Relaxed crystal structures

ErNiC2 (Amm2), relaxed in r2SCAN:
{"group": "Amm2", "cell": {"a": 3.528, "b": 4.468, "c": 5.949}, "sites": [["Er", "2a", 0, 0, 0], ["Ni", "2b", 0.5, 0, 0.6094], ["C", "4e", 0.5, 0.1533, 0.2998]]}

ErNi2Sn (Fm-3m), relaxed in r2SCAN:
{"group": "Fm-3m", "cell": {"a": 6.384}, "sites": [["Er", "4a", 0, 0, 0], ["Sn", "4b", 0.5, 0.5, 0.5], ["Ni", "8c", 0.25, 0.25, 0.25]]}

ErYRh2 (Fm-3m), relaxed in r2SCAN:
{"group": "Fm-3m", "cell": {"a": 6.786}, "sites": [["Er", "4a", 0, 0, 0], ["Y", "4b", 0.5, 0.5, 0.5], ["Rh", "8c", 0.25, 0.25, 0.25]]}

ErYRu2 (Fm-3m), relaxed in r2SCAN:
{"group": "Fm-3m", "cell": {"a": 6.739}, "sites": [["Er", "4a", 0, 0, 0], ["Y", "4b", 0.5, 0.5, 0.5], ["Ru", "8c", 0.25, 0.25, 0.25]]}

ErScIr2 (Fm-3m), relaxed in r2SCAN:
{"group": "Fm-3m", "cell": {"a": 6.591}, "sites": [["Er", "4a", 0, 0, 0], ["Sc", "4b", 0.5, 0.5, 0.5], ["Ir", "8c", 0.25, 0.25, 0.25]]}

ErYIr2 (Fm-3m), relaxed in r2SCAN:
{"group": "Fm-3m", "cell": {"a": 6.79}, "sites": [["Er", "4a", 0, 0, 0], ["Y", "4b", 0.5, 0.5, 0.5], ["Ir", "8c", 0.25, 0.25, 0.25]]}

ErTmIr2 (Fm-3m), relaxed in r2SCAN:
{"group": "Fm-3m", "cell": {"a": 6.727}, "sites": [["Er", "4a", 0, 0, 0], ["Tm", "4b", 0.5, 0.5, 0.5], ["Ir", "8c", 0.25, 0.25, 0.25]]}

ErZrRu2 (Fm-3m), relaxed in r2SCAN:
{"group": "Fm-3m", "cell": {"a": 6.595}, "sites": [["Er", "4a", 0, 0, 0], ["Zr", "4b", 0.5, 0.5, 0.5], ["Ru", "8c", 0.25, 0.25, 0.25]]}

ErZrRu2 (P4/mmm), relaxed in PBEsol:
{"group": "P4/mmm", "cell": {"a": 3.263, "c": 6.593}, "sites": [["Er", "1a", 0, 0, 0], ["Zr", "1b", 0, 0, 0.5], ["Ru", "2h", 0.5, 0.5, 0.2647]]}

ErZrRu2 (P4/mmm), relaxed in r2SCAN:
{"group": "P4/mmm", "cell": {"a": 3.292, "c": 6.649}, "sites": [["Er", "1a", 0, 0, 0], ["Zr", "1b", 0, 0, 0.5], ["Ru", "2h", 0.5, 0.5, 0.2651]]}

ErZrOs2 (P4/mmm), relaxed in PBEsol:
{"group": "P4/mmm", "cell": {"a": 3.274, "c": 6.631}, "sites": [["Er", "1a", 0, 0, 0], ["Zr", "1b", 0, 0, 0.5], ["Os", "2h", 0.5, 0.5, 0.2643]]}

ErZrOs2 (P4/mmm), relaxed in r2SCAN:
{"group": "P4/mmm", "cell": {"a": 3.301, "c": 6.679}, "sites": [["Er", "1a", 0, 0, 0], ["Zr", "1b", 0, 0, 0.5], ["Os", "2h", 0.5, 0.5, 0.2649]]}

ErOs2 (Fd-3m), relaxed in r2SCAN:
{"group": "Fd-3m", "origin": 2, "cell": {"a": 7.5}, "sites": [["Er", "8a", 0.125, 0.125, 0.125], ["Os", "16d", 0.5, 0.5, 0.5]]}

ErScRu2 (P4/mmm), relaxed in PBEsol:
{"group": "P4/mmm", "cell": {"a": 3.239, "c": 6.489}, "sites": [["Er", "1a", 0, 0, 0], ["Sc", "1b", 0, 0, 0.5], ["Ru", "2h", 0.5, 0.5, 0.2605]]}

ErNbRu2 (Fm-3m), relaxed in PBEsol:
{"group": "Fm-3m", "cell": {"a": 6.429}, "sites": [["Er", "4a", 0, 0, 0], ["Nb", "4b", 0.5, 0.5, 0.5], ["Ru", "8c", 0.25, 0.25, 0.25]]}

ErTaOs2 (P4/mmm), relaxed in PBEsol:
{"group": "P4/mmm", "cell": {"a": 3.195, "c": 6.701}, "sites": [["Er", "1a", 0, 0, 0], ["Ta", "1b", 0, 0, 0.5], ["Os", "2h", 0.5, 0.5, 0.2751]]}

ErTaOs2 (P4/mmm), relaxed in r2SCAN:
{"group": "P4/mmm", "cell": {"a": 3.218, "c": 6.735}, "sites": [["Er", "1a", 0, 0, 0], ["Ta", "1b", 0, 0, 0.5], ["Os", "2h", 0.5, 0.5, 0.2762]]}
